Computed properties of Ba4ZrSn2RuO12 (R-3m)

Ba4ZrSn2RuO12 was built from Ba4HfRu3O12 (R-3m; itself a constructed crystal) by replacing 66.7% of the Ru by Sn in an ordered pattern, then replacing Hf by Zr.

Method
We optimised the atoms and lattice with plane-wave r2SCAN in VASP, keeping the symmetry. We then ran the hybrid HSE06 (VASP) on the result. For comparison we relaxed it with PBEsol (VASP).

Computing times, on virtual CPUs of a shared AMD EPYC server
Method | k-points | One run
r2SCAN (VASP) | 4×4×4 | not given
r2SCAN (GPAW) | 4×4×4 | 1.9 h on 8 CPUs
PBEsol (VASP) | 4×4×4 | not given
mBJ (VASP) | 4×4×4 | not given
HSE06 (VASP) | 2×2×2 | not given
HSEsol (VASP) | 2×2×2 | not given
One run is the wall time to compute the 20-atom cell from scratch, at fixed geometry with those k-points, plus any analysis of its bands, orbitals and charges, which differs between methods.

A machine-learned potential finds that this structure, once disturbed, distorts and gains at least 5 meV per atom. The spins were started parallel, and another order may lie lower.

Structure
The crystal is trigonal, R-3m (No. 166, hexagonal axes), with a = 5.923 Å, c = 29.640 Å. Its sites are O 18h (0.0261, 0.5131, 0.1242), 18h (0.1653, 0.3306, 0.0405); Ru 3b (0, 0, 1/2); Sn 6c (0, 0, 0.4086); Ba 6c (0, 0, 0.1328), 6c (0, 0, 0.2826); Zr 3a (0, 0, 0).

Stability
At 0 K, the machine-learned potential MACE-MPA-0+D3(BJ) finds it unstable, with imaginary vibration at the zone centre (down to 84i cm⁻¹).

Properties
Property | r2SCAN | HSE06 | PBEsol
Band gap (eV) | 0.83 | 2.32 | 0.33
Formation energy (eV/atom) | −2.652 | n/a | −2.466
Spin moment per atom (μB) | 0.10 | 0.10 | 0.10
Volume per atom (Å³) | 15.01 | n/a | 14.76
Harmonic-mean hole mass (m_e) | 4.29 | n/a | 3.34

In r2SCAN the valence edge is mainly Ru d; the conduction edge is mainly Ru d. PBEsol+DMFT in the program w2dynamics has no result, as its self-consistent loop didn't settle.